Relaxed structures: Pm-3m MgAu(110) on C2/m As2Te3(201)

7 cells of MgAu(110) on 2 of As2Te3(201), with [1-12] along [010]; the film is strained by +2.4% and −3.5% in the plane and +1.2% along its normal. The learned potential PET-MAD placed the film on the substrate, for up to three pairs of terminations. DFT then relaxed up to 6 Å on each side of the interface, with the rest of the substrate held and the rest of the film rigid, and the same atoms of each slab alone.

The interface (32 As, 35 Au, 35 Mg and 48 Te atoms), relaxed in r2SCAN+rVV10:
150
Lattice="-8.0433 0 0 -2.0108 -12.8839 0 0 0 46.08" pbc="T T F"
Te -6.025 -12.171 6.659
Te -2.004 -12.171 6.659
Te -8.037 -8.785 7.217
Te -4.016 -8.785 7.217
Te -6.038 -5.152 7.917
Te -2.016 -5.152 7.917
As -8.032 -1.547 7.962
As -4.01 -1.547 7.962
As -8.045 -11.185 8.502
As -4.023 -11.185 8.502
As -6.035 -8.048 9.098
As -2.014 -8.048 9.098
As -8.04 -4.759 9.699
As -4.018 -4.759 9.699
Te -6.021 -1.137 9.705
Te -2 -1.137 9.705
Te -6.026 -10.426 10.393
Te -2.005 -10.426 10.393
Te -8.038 -7.056 10.986
Te -4.016 -7.056 10.986
Te -6.033 -3.829 12.306
Te -2.011 -3.829 12.306
Te -8.043 -0.462 12.949
Te -4.022 -0.462 12.949
As -6.032 -6.161 13.544
As -2.011 -6.161 13.544
Te -8.043 -9.829 13.69
Te -4.022 -9.829 13.69
As -8.043 -2.903 14.227
As -4.022 -2.903 14.227
As -8.043 -12.614 14.798
As -4.022 -12.614 14.798
Te -8.043 -5.688 15.335
Te -4.022 -5.688 15.335
As -6.033 -9.356 15.481
As -2.011 -9.356 15.481
Te -6.033 -2.171 16.076
Te -2.011 -2.171 16.076
Te -6.032 -11.688 16.719
Te -2.011 -11.688 16.719
Te -8.043 -8.456 17.987
Te -4.022 -8.456 17.987
Te -6.032 -5.089 18.63
Te -2.011 -5.089 18.63
As -8.043 -10.788 19.225
As -4.022 -10.788 19.225
Te -8.043 -1.572 19.371
Te -4.022 -1.572 19.371
As -6.032 -7.53 19.908
As -2.011 -7.53 19.908
As -8.043 -4.357 20.479
As -4.022 -4.357 20.479
Te -6.032 -10.315 21.016
Te -2.011 -10.315 21.016
As -6.032 -1.099 21.162
As -2.011 -1.099 21.162
Te -8.043 -6.798 21.757
Te -4.022 -6.798 21.757
Te -6.032 -3.431 22.4
Te -2.011 -3.431 22.4
Te -10.032 -12.845 23.844
Te -3.999 -0.221 23.767
Te -8.07 -9.685 24.29
Te -4.114 -9.607 24.262
Te -2.13 -6.135 24.808
Te -6.042 -6.066 24.894
As -4.084 -2.557 24.973
As -8.086 -2.914 25.169
As -8.138 -12.134 25.604
As -3.93 -12.128 25.601
As -6.132 -8.584 25.857
As -2.101 -8.552 25.95
As -8.145 -5.224 26.232
Te -6.07 -2.153 26.838
Te -2.072 -2.041 26.812
Te -1.972 -11.441 27.595
Te -5.854 -11.361 27.811
Te -4.14 -7.534 27.9
Te -8.145 -7.859 27.99
As -3.383 -4.957 28
Mg -5.355 -4.063 29.701
Mg -0.104 -0.48 29.815
Mg -2.702 -2.348 29.882
Mg -7.663 -11.527 29.964
Mg -4.978 -9.642 29.956
Mg -2.291 -7.857 30.023
Mg -7.89 -5.861 29.95
Au -4.827 -12.514 30.227
Au -7.992 -3.152 30.19
Au -5.44 -1.388 30.239
Au -2.429 -5.083 30.325
Au -2.32 -10.591 30.377
Au -5.298 -6.772 30.375
Au -7.651 -8.858 30.457
Au -1.432 -1.332 32.215
Au -8.905 -12.413 32.32
Au -6.31 -10.546 32.341
Au -3.744 -8.703 32.308
Au -1.149 -6.808 32.342
Au -6.556 -4.983 32.292
Au -4.045 -3.193 32.284
Mg -3.634 -11.482 32.522
Mg -3.846 -5.94 32.52
Mg -1.249 -4.053 32.526
Mg -6.754 -2.257 32.484
Mg -4.167 -0.423 32.487
Mg -9.075 -9.62 32.57
Mg -6.467 -7.753 32.58
Au -4.881 -12.373 34.782
Mg -7.61 -11.453 34.782
Au -2.296 -10.532 34.782
Mg -5.025 -9.612 34.782
Au -7.754 -8.692 34.782
Mg -2.44 -7.772 34.782
Au -5.169 -6.851 34.782
Mg -7.898 -5.931 34.782
Au -2.583 -5.011 34.782
Mg -5.312 -4.09 34.782
Au -8.041 -3.17 34.782
Mg -2.727 -2.25 34.782
Au -5.456 -1.33 34.782
Mg -0.142 -0.409 34.782
Au -8.905 -12.371 37.099
Mg -3.588 -11.45 37.102
Au -6.32 -10.531 37.099
Mg -9.046 -9.609 37.102
Au -3.735 -8.69 37.099
Mg -6.461 -7.769 37.102
Au -1.149 -6.85 37.099
Mg -3.876 -5.928 37.102
Au -6.607 -5.009 37.099
Mg -1.29 -4.088 37.102
Au -4.022 -3.169 37.099
Mg -6.748 -2.247 37.102
Au -1.437 -1.328 37.099
Mg -4.163 -0.406 37.102
Au -4.879 -12.374 39.335
Au -2.293 -10.533 39.335
Au -7.752 -8.692 39.335
Au -5.166 -6.852 39.335
Au -2.581 -5.011 39.335
Au -8.039 -3.171 39.335
Au -5.453 -1.33 39.335
Mg -7.609 -11.452 39.469
Mg -5.023 -9.611 39.469
Mg -2.438 -7.771 39.469
Mg -7.896 -5.93 39.469
Mg -5.311 -4.09 39.469
Mg -2.725 -2.249 39.469
Mg -0.14 -0.408 39.469

The strained slab of Pm-3m MgAu(110) alone (35 Au and 35 Mg atoms), relaxed in r2SCAN+rVV10:
70
Lattice="-8.0433 0 0 -2.0108 -12.8839 0 0 0 22.4" pbc="T T F"
Mg -7.626 -11.445 6.513
Mg -5.041 -9.604 6.513
Mg -2.455 -7.763 6.513
Mg -7.913 -5.923 6.513
Mg -5.328 -4.082 6.513
Mg -2.743 -2.242 6.513
Mg -0.157 -0.401 6.513
Au -4.897 -12.367 6.648
Au -2.311 -10.526 6.648
Au -7.769 -8.686 6.648
Au -5.184 -6.845 6.648
Au -2.599 -5.005 6.648
Au -8.056 -3.164 6.648
Au -5.471 -1.323 6.648
Au -8.921 -12.366 8.88
Mg -3.605 -11.444 8.881
Au -6.335 -10.525 8.88
Mg -9.063 -9.604 8.881
Au -3.75 -8.685 8.88
Mg -6.478 -7.763 8.881
Au -1.164 -6.844 8.88
Mg -3.893 -5.922 8.881
Au -6.622 -5.004 8.88
Mg -1.307 -4.082 8.881
Au -4.037 -3.163 8.88
Mg -6.765 -2.241 8.881
Au -1.452 -1.323 8.88
Mg -4.18 -0.401 8.881
Au -4.899 -12.365 11.201
Mg -7.628 -11.445 11.201
Au -2.314 -10.525 11.201
Mg -5.043 -9.604 11.201
Au -7.772 -8.684 11.201
Mg -2.458 -7.764 11.201
Au -5.186 -6.844 11.201
Mg -7.915 -5.923 11.201
Au -2.601 -5.003 11.201
Mg -5.33 -4.083 11.201
Au -8.059 -3.163 11.201
Mg -2.745 -2.242 11.201
Au -5.474 -1.322 11.201
Mg -0.16 -0.402 11.201
Au -8.923 -12.364 13.518
Mg -3.606 -11.442 13.521
Au -6.338 -10.523 13.518
Mg -9.064 -9.601 13.521
Au -3.753 -8.683 13.518
Mg -6.479 -7.761 13.521
Au -1.167 -6.842 13.518
Mg -3.894 -5.92 13.521
Au -6.625 -5.002 13.518
Mg -1.308 -4.08 13.521
Au -4.04 -3.161 13.518
Mg -6.766 -2.239 13.521
Au -1.455 -1.32 13.518
Mg -4.181 -0.399 13.521
Au -4.897 -12.366 15.754
Au -2.311 -10.525 15.754
Au -7.769 -8.685 15.754
Au -5.184 -6.844 15.754
Au -2.599 -5.004 15.754
Au -8.057 -3.163 15.754
Au -5.471 -1.323 15.754
Mg -7.626 -11.444 15.887
Mg -5.041 -9.604 15.887
Mg -2.456 -7.763 15.887
Mg -7.914 -5.922 15.887
Mg -5.328 -4.082 15.887
Mg -2.743 -2.241 15.887
Mg -0.158 -0.401 15.887
